Relaxed structures from a DFT study of NH2 adsorbed on Ir(111) precovered with 1.9 (MeCp) per nm²

They can include metastable forms and reference structures, such as a clean host or a free molecule. Learned potentials proposed many of the starting structures, and made any amorphous part.

A slab (C18H23Ir150N), relaxed in rev-vdW-DF2 with the first 100 atoms held:
192
Lattice="13.643 0 0 -6.8215 11.8152 0 0 0 27.5" pbc="T T F"
Ir 1.364 0.788 6
Ir 4.093 0.788 6
Ir 6.821 0.788 6
Ir 9.55 0.788 6
Ir 12.279 0.788 6
Ir 0 3.151 6
Ir 2.729 3.151 6
Ir 5.457 3.151 6
Ir 8.186 3.151 6
Ir 10.914 3.151 6
Ir -1.364 5.514 6
Ir 1.364 5.514 6
Ir 4.093 5.514 6
Ir 6.822 5.514 6
Ir 9.55 5.514 6
Ir -2.729 7.877 6
Ir 0 7.877 6
Ir 2.729 7.877 6
Ir 5.457 7.877 6
Ir 8.186 7.877 6
Ir -4.093 10.24 6
Ir -1.364 10.24 6
Ir 1.364 10.24 6
Ir 4.093 10.24 6
Ir 6.822 10.24 6
Ir 0 0 8.228
Ir 2.729 0 8.228
Ir 5.457 0 8.228
Ir 8.186 0 8.228
Ir 10.914 0 8.228
Ir -1.364 2.363 8.228
Ir 1.364 2.363 8.228
Ir 4.093 2.363 8.228
Ir 6.822 2.363 8.228
Ir 9.55 2.363 8.228
Ir -2.729 4.726 8.228
Ir 0 4.726 8.228
Ir 2.729 4.726 8.228
Ir 5.457 4.726 8.228
Ir 8.186 4.726 8.228
Ir -4.093 7.089 8.228
Ir -1.364 7.089 8.228
Ir 1.364 7.089 8.228
Ir 4.093 7.089 8.228
Ir 6.821 7.089 8.228
Ir -5.457 9.452 8.228
Ir -2.729 9.452 8.228
Ir 0 9.452 8.228
Ir 2.729 9.452 8.228
Ir 5.457 9.452 8.228
Ir 0 1.575 10.456
Ir 2.729 1.575 10.456
Ir 5.457 1.575 10.456
Ir 8.186 1.575 10.456
Ir 10.914 1.575 10.456
Ir -1.364 3.938 10.456
Ir 1.364 3.938 10.456
Ir 4.093 3.938 10.456
Ir 6.822 3.938 10.456
Ir 9.55 3.938 10.456
Ir -2.729 6.301 10.456
Ir 0 6.301 10.456
Ir 2.729 6.301 10.456
Ir 5.457 6.301 10.456
Ir 8.186 6.301 10.456
Ir -4.093 8.665 10.456
Ir -1.364 8.665 10.456
Ir 1.364 8.665 10.456
Ir 4.093 8.665 10.456
Ir 6.821 8.665 10.456
Ir -5.457 11.027 10.456
Ir -2.729 11.027 10.456
Ir 0 11.027 10.456
Ir 2.729 11.027 10.456
Ir 5.457 11.027 10.456
Ir 1.364 0.788 12.684
Ir 4.093 0.788 12.684
Ir 6.821 0.788 12.684
Ir 9.55 0.788 12.684
Ir 12.279 0.788 12.684
Ir 0 3.151 12.684
Ir 2.729 3.151 12.684
Ir 5.457 3.151 12.684
Ir 8.186 3.151 12.684
Ir 10.914 3.151 12.684
Ir -1.364 5.514 12.684
Ir 1.364 5.514 12.684
Ir 4.093 5.514 12.684
Ir 6.822 5.514 12.684
Ir 9.55 5.514 12.684
Ir -2.729 7.877 12.684
Ir 0 7.877 12.684
Ir 2.729 7.877 12.684
Ir 5.457 7.877 12.684
Ir 8.186 7.877 12.684
Ir -4.093 10.24 12.684
Ir -1.364 10.24 12.684
Ir 1.364 10.24 12.684
Ir 4.093 10.24 12.684
Ir 6.822 10.24 12.684
Ir 0.004 0.001 14.896
Ir 2.736 0.014 14.917
Ir 8.183 0 14.907
Ir 10.916 0.005 14.895
Ir 12.268 2.348 14.933
Ir 1.363 2.362 14.912
Ir 4.08 2.35 14.915
Ir 6.839 2.352 14.92
Ir 9.55 2.362 14.887
Ir -2.72 4.729 14.88
Ir 0.017 4.72 14.919
Ir 2.718 4.712 14.905
Ir 5.45 4.736 14.917
Ir 8.178 4.738 14.887
Ir -1.362 7.112 14.907
Ir 1.363 7.1 14.909
Ir 4.107 7.073 14.904
Ir 6.817 7.091 14.907
Ir 9.545 7.095 14.891
Ir -2.719 9.441 14.918
Ir 0.003 9.446 14.91
Ir 2.719 9.429 14.899
Ir 5.477 9.439 14.913
Ir 8.17 9.454 14.916
Ir -1.359 11.808 14.897
Ir 6.819 3.911 17.049
Ir 9.561 4.005 17.042
Ir 4.075 8.66 17.042
Ir 2.769 10.976 17.015
Ir -0.035 1.56 17.127
Ir 5.482 1.567 17.065
Ir 4.104 3.947 17.053
Ir -1.402 3.968 17.052
Ir -2.74 6.299 17.06
Ir -0.005 6.281 17.05
Ir 2.729 6.294 17.06
Ir 8.203 6.292 17.135
Ir -4.085 8.673 17.055
Ir -5.458 11.015 17.061
Ir -2.738 11.038 17.056
Ir 0.007 11.045 17.133
Ir 5.451 11.039 17.065
Ir 8.189 1.609 17.171
Ir 10.884 1.584 17.178
Ir 2.748 1.553 17.306
Ir 1.359 3.958 17.281
Ir 5.444 6.284 17.293
Ir 1.38 8.643 17.295
Ir -1.398 8.66 17.302
Ir 6.818 8.7 17.306
N 9.534 1.554 18.791
C 0.421 1.857 19.182
C 7.726 6.553 19.185
C 0.031 10.506 19.185
C 1.785 1.259 19.28
C 0.648 3.334 19.266
C 2.061 3.599 19.326
C 6.338 5.998 19.275
C 5.392 7.081 19.331
C 7.549 8.033 19.279
C 0.706 8.207 19.328
C -1.174 9.629 19.278
C 1.192 9.562 19.276
H 9.537 0.712 19.372
C 2.789 2.289 19.371
H 9.537 2.395 19.376
C -0.793 8.241 19.368
C 6.152 8.374 19.37
H 1.937 0.252 19.678
H -0.115 4.003 19.668
H 6.151 5.003 19.682
H 8.338 8.675 19.678
H 2.153 9.871 19.691
H -2.12 10.005 19.674
H -0.371 1.427 19.808
H 2.497 4.492 19.78
H 8.5 6.092 19.812
H 4.402 7.005 19.787
H 1.254 7.38 19.785
H 0.052 11.404 19.816
H 4.824 2.858 19.856
H -1.334 6.199 19.855
H 4.625 9.832 19.856
H 4.466 1.134 20.086
H -2.639 7.382 20.081
H 6.292 10.409 20.076
C 4.049 2.147 20.182
C -1.555 7.227 20.179
C 5.635 9.533 20.179
H 3.825 2.337 21.248
H -1.279 7.325 21.246
H 5.59 9.248 21.247

A slab (C18H23Ir150N), relaxed in rev-vdW-DF2 with the first 100 atoms held:
192
Lattice="13.643 0 0 -6.8215 11.8152 0 0 0 27.5" pbc="T T F"
Ir 1.364 0.788 6
Ir 4.093 0.788 6
Ir 6.821 0.788 6
Ir 9.55 0.788 6
Ir 12.279 0.788 6
Ir 0 3.151 6
Ir 2.729 3.151 6
Ir 5.457 3.151 6
Ir 8.186 3.151 6
Ir 10.914 3.151 6
Ir -1.364 5.514 6
Ir 1.364 5.514 6
Ir 4.093 5.514 6
Ir 6.822 5.514 6
Ir 9.55 5.514 6
Ir -2.729 7.877 6
Ir 0 7.877 6
Ir 2.729 7.877 6
Ir 5.457 7.877 6
Ir 8.186 7.877 6
Ir -4.093 10.24 6
Ir -1.364 10.24 6
Ir 1.364 10.24 6
Ir 4.093 10.24 6
Ir 6.822 10.24 6
Ir 0 0 8.228
Ir 2.729 0 8.228
Ir 5.457 0 8.228
Ir 8.186 0 8.228
Ir 10.914 0 8.228
Ir -1.364 2.363 8.228
Ir 1.364 2.363 8.228
Ir 4.093 2.363 8.228
Ir 6.822 2.363 8.228
Ir 9.55 2.363 8.228
Ir -2.729 4.726 8.228
Ir 0 4.726 8.228
Ir 2.729 4.726 8.228
Ir 5.457 4.726 8.228
Ir 8.186 4.726 8.228
Ir -4.093 7.089 8.228
Ir -1.364 7.089 8.228
Ir 1.364 7.089 8.228
Ir 4.093 7.089 8.228
Ir 6.821 7.089 8.228
Ir -5.457 9.452 8.228
Ir -2.729 9.452 8.228
Ir 0 9.452 8.228
Ir 2.729 9.452 8.228
Ir 5.457 9.452 8.228
Ir 0 1.575 10.456
Ir 2.729 1.575 10.456
Ir 5.457 1.575 10.456
Ir 8.186 1.575 10.456
Ir 10.914 1.575 10.456
Ir -1.364 3.938 10.456
Ir 1.364 3.938 10.456
Ir 4.093 3.938 10.456
Ir 6.822 3.938 10.456
Ir 9.55 3.938 10.456
Ir -2.729 6.301 10.456
Ir 0 6.301 10.456
Ir 2.729 6.301 10.456
Ir 5.457 6.301 10.456
Ir 8.186 6.301 10.456
Ir -4.093 8.665 10.456
Ir -1.364 8.665 10.456
Ir 1.364 8.665 10.456
Ir 4.093 8.665 10.456
Ir 6.821 8.665 10.456
Ir -5.457 11.027 10.456
Ir -2.729 11.027 10.456
Ir 0 11.027 10.456
Ir 2.729 11.027 10.456
Ir 5.457 11.027 10.456
Ir 1.364 0.788 12.684
Ir 4.093 0.788 12.684
Ir 6.821 0.788 12.684
Ir 9.55 0.788 12.684
Ir 12.279 0.788 12.684
Ir 0 3.151 12.684
Ir 2.729 3.151 12.684
Ir 5.457 3.151 12.684
Ir 8.186 3.151 12.684
Ir 10.914 3.151 12.684
Ir -1.364 5.514 12.684
Ir 1.364 5.514 12.684
Ir 4.093 5.514 12.684
Ir 6.822 5.514 12.684
Ir 9.55 5.514 12.684
Ir -2.729 7.877 12.684
Ir 0 7.877 12.684
Ir 2.729 7.877 12.684
Ir 5.457 7.877 12.684
Ir 8.186 7.877 12.684
Ir -4.093 10.24 12.684
Ir -1.364 10.24 12.684
Ir 1.364 10.24 12.684
Ir 4.093 10.24 12.684
Ir 6.822 10.24 12.684
Ir 2.723 0.015 14.912
Ir 5.46 0.006 14.898
Ir 8.186 0.006 14.896
Ir 10.92 -0.001 14.913
Ir 1.371 2.35 14.912
Ir 6.828 2.35 14.935
Ir 4.092 2.361 14.913
Ir 9.55 2.363 14.889
Ir 12.26 2.35 14.922
Ir -2.726 4.745 14.901
Ir -0.002 4.729 14.903
Ir 2.742 4.71 14.906
Ir 5.44 4.721 14.916
Ir 8.179 4.731 14.883
Ir -4.08 7.088 14.896
Ir -1.369 7.092 14.909
Ir 1.357 7.077 14.897
Ir 4.096 7.097 14.905
Ir 6.819 7.107 14.902
Ir -2.716 9.45 14.907
Ir -0.019 9.446 14.914
Ir 2.734 9.429 14.897
Ir 5.455 9.445 14.916
Ir 8.17 9.439 14.92
Ir 6.815 11.808 14.898
Ir 1.336 3.947 17.045
Ir 9.529 4 17.047
Ir -4.107 8.674 17.042
Ir 1.374 8.657 17.048
Ir -2.726 11.018 17.048
Ir 2.691 10.98 17.016
Ir -0.031 1.573 17.074
Ir 5.485 1.554 17.146
Ir -1.364 3.912 17.054
Ir 6.854 3.967 17.054
Ir 2.711 6.296 17.058
Ir 5.468 6.282 17.052
Ir 8.181 6.296 17.059
Ir -5.45 11.035 17.053
Ir 0.002 11.04 17.075
Ir 8.213 1.586 17.171
Ir 10.907 1.6 17.172
Ir 0.021 6.282 17.16
Ir 5.46 11.039 17.153
Ir 2.706 1.558 17.277
Ir 4.102 3.961 17.268
Ir -2.742 6.291 17.275
Ir 4.058 8.646 17.266
Ir -1.357 8.699 17.277
Ir 6.849 8.672 17.318
N 9.561 1.551 18.789
C 4.997 1.832 19.21
C -0.475 6.586 19.215
C 5.421 10.442 19.203
C 3.6 1.28 19.258
C 2.639 2.35 19.31
C 4.796 3.322 19.255
C 3.394 3.636 19.308
C -1.869 6.023 19.262
C -2.837 7.086 19.311
C -0.688 8.076 19.259
C 4.661 8.167 19.301
C 6.149 8.164 19.328
C -2.094 8.378 19.311
C 4.228 9.54 19.263
C 6.612 9.529 19.339
H 9.555 0.709 19.372
H 9.559 2.392 19.374
H 3.42 0.286 19.675
H 5.577 3.97 19.66
H -2.045 5.026 19.673
H 4.081 7.353 19.738
H 0.084 8.731 19.67
H 3.269 9.877 19.661
H -5.457 10.958 19.735
H 1.647 2.268 19.758
H 2.984 4.538 19.761
H -3.829 6.99 19.753
H 6.705 7.339 19.78
H -2.511 9.282 19.758
H 5.414 11.332 19.849
H 6.1 0.169 20.057
H 6.963 1.722 20.111
H 0.602 4.93 20.098
H 1.505 6.469 20.081
H -5.006 9.263 20.054
C 7.815 9.989 20.112
C 5.974 1.252 20.215
C 0.508 6.02 20.22
H 5.61 1.42 21.247
H 7.531 10.124 21.173
H 0.171 6.229 21.253

A slab (C18H23Ir150N), relaxed in rev-vdW-DF2 with the first 100 atoms held:
192
Lattice="13.643 0 0 -6.8215 11.8152 0 0 0 27.5" pbc="T T F"
Ir 1.364 0.788 6
Ir 4.093 0.788 6
Ir 6.821 0.788 6
Ir 9.55 0.788 6
Ir 12.279 0.788 6
Ir 0 3.151 6
Ir 2.729 3.151 6
Ir 5.457 3.151 6
Ir 8.186 3.151 6
Ir 10.914 3.151 6
Ir -1.364 5.514 6
Ir 1.364 5.514 6
Ir 4.093 5.514 6
Ir 6.822 5.514 6
Ir 9.55 5.514 6
Ir -2.729 7.877 6
Ir 0 7.877 6
Ir 2.729 7.877 6
Ir 5.457 7.877 6
Ir 8.186 7.877 6
Ir -4.093 10.24 6
Ir -1.364 10.24 6
Ir 1.364 10.24 6
Ir 4.093 10.24 6
Ir 6.822 10.24 6
Ir 0 0 8.228
Ir 2.729 0 8.228
Ir 5.457 0 8.228
Ir 8.186 0 8.228
Ir 10.914 0 8.228
Ir -1.364 2.363 8.228
Ir 1.364 2.363 8.228
Ir 4.093 2.363 8.228
Ir 6.822 2.363 8.228
Ir 9.55 2.363 8.228
Ir -2.729 4.726 8.228
Ir 0 4.726 8.228
Ir 2.729 4.726 8.228
Ir 5.457 4.726 8.228
Ir 8.186 4.726 8.228
Ir -4.093 7.089 8.228
Ir -1.364 7.089 8.228
Ir 1.364 7.089 8.228
Ir 4.093 7.089 8.228
Ir 6.821 7.089 8.228
Ir -5.457 9.452 8.228
Ir -2.729 9.452 8.228
Ir 0 9.452 8.228
Ir 2.729 9.452 8.228
Ir 5.457 9.452 8.228
Ir 0 1.575 10.456
Ir 2.729 1.575 10.456
Ir 5.457 1.575 10.456
Ir 8.186 1.575 10.456
Ir 10.914 1.575 10.456
Ir -1.364 3.938 10.456
Ir 1.364 3.938 10.456
Ir 4.093 3.938 10.456
Ir 6.822 3.938 10.456
Ir 9.55 3.938 10.456
Ir -2.729 6.301 10.456
Ir 0 6.301 10.456
Ir 2.729 6.301 10.456
Ir 5.457 6.301 10.456
Ir 8.186 6.301 10.456
Ir -4.093 8.665 10.456
Ir -1.364 8.665 10.456
Ir 1.364 8.665 10.456
Ir 4.093 8.665 10.456
Ir 6.821 8.665 10.456
Ir -5.457 11.027 10.456
Ir -2.729 11.027 10.456
Ir 0 11.027 10.456
Ir 2.729 11.027 10.456
Ir 5.457 11.027 10.456
Ir 1.364 0.788 12.684
Ir 4.093 0.788 12.684
Ir 6.821 0.788 12.684
Ir 9.55 0.788 12.684
Ir 12.279 0.788 12.684
Ir 0 3.151 12.684
Ir 2.729 3.151 12.684
Ir 5.457 3.151 12.684
Ir 8.186 3.151 12.684
Ir 10.914 3.151 12.684
Ir -1.364 5.514 12.684
Ir 1.364 5.514 12.684
Ir 4.093 5.514 12.684
Ir 6.822 5.514 12.684
Ir 9.55 5.514 12.684
Ir -2.729 7.877 12.684
Ir 0 7.877 12.684
Ir 2.729 7.877 12.684
Ir 5.457 7.877 12.684
Ir 8.186 7.877 12.684
Ir -4.093 10.24 12.684
Ir -1.364 10.24 12.684
Ir 1.364 10.24 12.684
Ir 4.093 10.24 12.684
Ir 6.822 10.24 12.684
Ir 5.454 -0.001 14.902
Ir 1.366 2.369 14.896
Ir 4.097 2.364 14.898
Ir 6.828 2.377 14.916
Ir 9.555 2.353 14.896
Ir 12.277 2.36 14.908
Ir -2.711 4.714 14.921
Ir -0.001 4.726 14.887
Ir 2.718 4.711 14.932
Ir 5.456 4.724 14.913
Ir 8.174 4.713 14.915
Ir -4.094 7.1 14.908
Ir -1.371 7.113 14.896
Ir 1.372 7.093 14.88
Ir 4.111 7.083 14.917
Ir 6.811 7.074 14.903
Ir -2.73 9.448 14.908
Ir -0.012 9.446 14.906
Ir 8.194 9.433 14.91
Ir 2.732 9.475 14.909
Ir 5.454 9.464 14.91
Ir -4.087 11.808 14.901
Ir 1.375 11.803 14.917
Ir 4.095 11.807 14.913
Ir 6.812 11.793 14.895
Ir 0.041 1.522 17.016
Ir -2.735 6.275 17.041
Ir 8.196 6.309 17.048
Ir 0.019 6.363 17.035
Ir -5.472 11.027 17.045
Ir 2.724 1.574 17.072
Ir 5.457 1.551 17.057
Ir 8.175 1.581 17.058
Ir 10.918 1.594 17.135
Ir 4.06 3.92 17.124
Ir 9.577 3.93 17.064
Ir 2.695 6.328 17.053
Ir 4.086 8.642 17.052
Ir 1.359 8.657 17.064
Ir 6.821 8.656 17.062
Ir 0.011 11.034 17.055
Ir -2.733 11.062 17.14
Ir 1.335 3.949 17.174
Ir -1.359 3.973 17.171
Ir 6.843 3.912 17.303
Ir 5.453 6.318 17.281
Ir -4.112 8.651 17.284
Ir -1.348 8.662 17.318
Ir 2.703 11.019 17.315
Ir 5.475 11.007 17.291
N -0.009 3.906 18.79
C 10.949 1.055 19.188
C 4.518 4.214 19.179
C -2.759 10.511 19.187
C 12.122 0.128 19.272
C 9.755 0.161 19.287
C 5.881 3.615 19.277
C 4.745 5.691 19.266
C 6.158 5.956 19.324
C -3.491 8.233 19.329
C -3.941 9.597 19.266
C -1.574 9.606 19.289
C 4.836 10.583 19.328
H 0.002 3.057 19.361
C 6.886 4.645 19.368
H 0.007 4.736 19.388
C -1.994 8.229 19.377
C 3.338 10.595 19.375
H 8.808 0.523 19.695
H 13.085 0.451 19.671
H 6.031 2.608 19.673
H 3.983 6.358 19.671
H -4.901 9.94 19.657
H -0.63 9.964 19.706
H 10.961 1.955 19.818
H 3.726 3.781 19.802
H 8.936 5.181 19.834
H 6.593 6.848 19.78
H -4.062 7.423 19.79
H 5.397 9.764 19.784
H -2.768 11.409 19.817
H -1.627 6.174 19.922
H 2.847 8.542 19.864
H 8.539 3.473 20.106
H -0.193 7.239 20.052
H 1.521 9.696 20.117
C 8.145 4.497 20.179
C -1.282 7.184 20.196
C 2.609 9.565 20.194
H 7.93 4.718 21.241
H -1.505 7.342 21.268
H 2.9 9.666 21.256

A slab (C18H23Ir150N), relaxed in rev-vdW-DF2 with the first 100 atoms held:
192
Lattice="13.643 0 0 -6.8215 11.8152 0 0 0 27.5" pbc="T T F"
Ir 1.364 0.788 6
Ir 4.093 0.788 6
Ir 6.821 0.788 6
Ir 9.55 0.788 6
Ir 12.279 0.788 6
Ir 0 3.151 6
Ir 2.729 3.151 6
Ir 5.457 3.151 6
Ir 8.186 3.151 6
Ir 10.914 3.151 6
Ir -1.364 5.514 6
Ir 1.364 5.514 6
Ir 4.093 5.514 6
Ir 6.822 5.514 6
Ir 9.55 5.514 6
Ir -2.729 7.877 6
Ir 0 7.877 6
Ir 2.729 7.877 6
Ir 5.457 7.877 6
Ir 8.186 7.877 6
Ir -4.093 10.24 6
Ir -1.364 10.24 6
Ir 1.364 10.24 6
Ir 4.093 10.24 6
Ir 6.822 10.24 6
Ir 0 0 8.228
Ir 2.729 0 8.228
Ir 5.457 0 8.228
Ir 8.186 0 8.228
Ir 10.914 0 8.228
Ir -1.364 2.363 8.228
Ir 1.364 2.363 8.228
Ir 4.093 2.363 8.228
Ir 6.822 2.363 8.228
Ir 9.55 2.363 8.228
Ir -2.729 4.726 8.228
Ir 0 4.726 8.228
Ir 2.729 4.726 8.228
Ir 5.457 4.726 8.228
Ir 8.186 4.726 8.228
Ir -4.093 7.089 8.228
Ir -1.364 7.089 8.228
Ir 1.364 7.089 8.228
Ir 4.093 7.089 8.228
Ir 6.821 7.089 8.228
Ir -5.457 9.452 8.228
Ir -2.729 9.452 8.228
Ir 0 9.452 8.228
Ir 2.729 9.452 8.228
Ir 5.457 9.452 8.228
Ir 0 1.575 10.456
Ir 2.729 1.575 10.456
Ir 5.457 1.575 10.456
Ir 8.186 1.575 10.456
Ir 10.914 1.575 10.456
Ir -1.364 3.938 10.456
Ir 1.364 3.938 10.456
Ir 4.093 3.938 10.456
Ir 6.822 3.938 10.456
Ir 9.55 3.938 10.456
Ir -2.729 6.301 10.456
Ir 0 6.301 10.456
Ir 2.729 6.301 10.456
Ir 5.457 6.301 10.456
Ir 8.186 6.301 10.456
Ir -4.093 8.665 10.456
Ir -1.364 8.665 10.456
Ir 1.364 8.665 10.456
Ir 4.093 8.665 10.456
Ir 6.821 8.665 10.456
Ir -5.457 11.027 10.456
Ir -2.729 11.027 10.456
Ir 0 11.027 10.456
Ir 2.729 11.027 10.456
Ir 5.457 11.027 10.456
Ir 1.364 0.788 12.684
Ir 4.093 0.788 12.684
Ir 6.821 0.788 12.684
Ir 9.55 0.788 12.684
Ir 12.279 0.788 12.684
Ir 0 3.151 12.684
Ir 2.729 3.151 12.684
Ir 5.457 3.151 12.684
Ir 8.186 3.151 12.684
Ir 10.914 3.151 12.684
Ir -1.364 5.514 12.684
Ir 1.364 5.514 12.684
Ir 4.093 5.514 12.684
Ir 6.822 5.514 12.684
Ir 9.55 5.514 12.684
Ir -2.729 7.877 12.684
Ir 0 7.877 12.684
Ir 2.729 7.877 12.684
Ir 5.457 7.877 12.684
Ir 8.186 7.877 12.684
Ir -4.093 10.24 12.684
Ir -1.364 10.24 12.684
Ir 1.364 10.24 12.684
Ir 4.093 10.24 12.684
Ir 6.822 10.24 12.684
Ir 5.455 0.002 14.917
Ir 8.177 0.002 14.913
Ir 1.355 2.368 14.91
Ir 4.104 2.351 14.902
Ir 9.553 2.365 14.888
Ir 12.258 2.363 14.944
Ir -2.708 4.72 14.892
Ir -0.006 4.726 14.911
Ir 2.717 4.716 14.903
Ir 5.452 4.72 14.886
Ir 8.178 4.726 14.881
Ir -4.092 7.094 14.887
Ir -1.349 7.085 14.908
Ir 1.351 7.08 14.91
Ir 4.085 7.101 14.914
Ir 6.813 7.101 14.893
Ir 2.743 9.441 14.892
Ir -2.732 9.471 14.911
Ir 0 9.458 14.9
Ir 5.45 9.454 14.912
Ir 8.177 9.457 14.894
Ir -4.086 11.808 14.906
Ir 4.105 11.813 14.922
Ir 6.801 11.814 14.913
Ir 6.819 2.343 14.955
Ir 2.704 1.589 17.046
Ir 9.532 4.012 17.032
Ir -2.763 6.327 17.038
Ir -1.364 8.655 17.05
Ir -5.454 11.035 17.048
Ir 2.7 10.973 17.02
Ir 0.001 1.561 17.061
Ir 8.235 1.613 17.119
Ir 10.885 1.597 17.149
Ir 4.1 3.95 17.064
Ir 6.82 3.971 17.08
Ir 2.744 6.294 17.059
Ir 5.459 6.258 17.053
Ir 8.183 6.303 17.069
Ir -4.105 8.648 17.063
Ir 6.847 8.64 17.137
Ir 1.355 8.663 17.062
Ir 1.389 3.924 17.168
Ir 0.017 11.004 17.168
Ir 5.475 1.597 17.281
Ir -1.386 3.936 17.275
Ir 0.004 6.334 17.273
Ir 4.082 8.632 17.281
Ir -2.759 11.004 17.265
Ir 5.464 11.038 17.29
N 9.546 1.602 18.783
C 0.875 4.223 19.219
C 6.395 8.883 19.203
C -0.52 11.283 19.22
C 6.091 0.959 19.276
C 4.688 1.266 19.312
C -0.525 3.674 19.264
C -1.481 4.748 19.309
C 0.677 5.714 19.261
C -0.725 6.032 19.309
C 4.996 8.331 19.255
C 4.038 9.402 19.324
C 6.198 10.37 19.258
C -1.919 10.726 19.25
C 4.796 10.688 19.323
C -2.882 11.795 19.298
H 9.51 0.774 19.384
H 9.527 2.455 19.351
H 6.851 1.613 19.705
H -0.714 2.68 19.677
H -2.477 4.679 19.75
H 1.458 6.36 19.67
H 4.816 7.332 19.659
H -2.108 9.731 19.662
H 6.979 11.016 19.666
H -3.879 11.707 19.734
H 4.273 2.172 19.752
H -1.14 6.938 19.751
H 3.054 9.315 19.785
H 4.415 11.586 19.812
H 7.492 7.206 20.028
H 8.393 8.736 20.029
H 1.93 2.557 20.108
H 2.853 4.083 20.089
H 0.511 9.595 20.098
H 1.441 11.104 20.148
C 1.851 3.649 20.227
C 7.395 8.293 20.177
C 0.428 10.684 20.241
H 7.074 8.481 21.219
H 1.513 3.865 21.259
H 0.069 10.879 21.269
